Relaxed crystal structures

Sr4CoNbO8 (Cmmm), relaxed in r2SCAN:
{"group": "Cmmm", "cell": {"a": 5.447, "b": 12.68, "c": 5.429}, "sites": [["Sr", "4i", 0, 0.3515, 0], ["Sr", "4j", 0, 0.1442, 0.5], ["Co", "2a", 0, 0, 0], ["Nb", "2c", 0.5, 0, 0.5], ["O", "4i", 0, 0.1574, 0], ["O", "4j", 0, 0.3398, 0.5], ["O", "8o", 0.2461, 0, 0.2461]]}

SrZrGeO5 (C2/c), relaxed in r2SCAN:
{"group": "C2/c", "cell": {"a": 6.985, "b": 9.364, "c": 7.526, "beta": 113.27}, "sites": [["Sr", "4e", 0, 0.3311, 0.25], ["Zr", "4a", 0, 0, 0], ["Ge", "4e", 0, 0.6822, 0.25], ["O", "4e", 0, 0.0754, 0.25], ["O", "8f", 0.1017, 0.2104, 0.6155], ["O", "8f", 0.184, 0.4344, 0.9128]]}

SrBiO3 (P21/c), relaxed in r2SCANh:
{"group": "P2_1/c", "cell": {"a": 5.931, "b": 6.107, "c": 10.332, "beta": 124.93}, "sites": [["Sr", "4e", 0.2368, 0.0496, 0.7507], ["Bi", "2a", 0, 0, 0], ["Bi", "2d", 0.5, 0, 0.5], ["O", "4e", 0.1295, 0.2165, 0.4417], ["O", "4e", 0.2339, 0.6926, 0.4484], ["O", "4e", 0.3398, 0.0412, 0.2365]]}
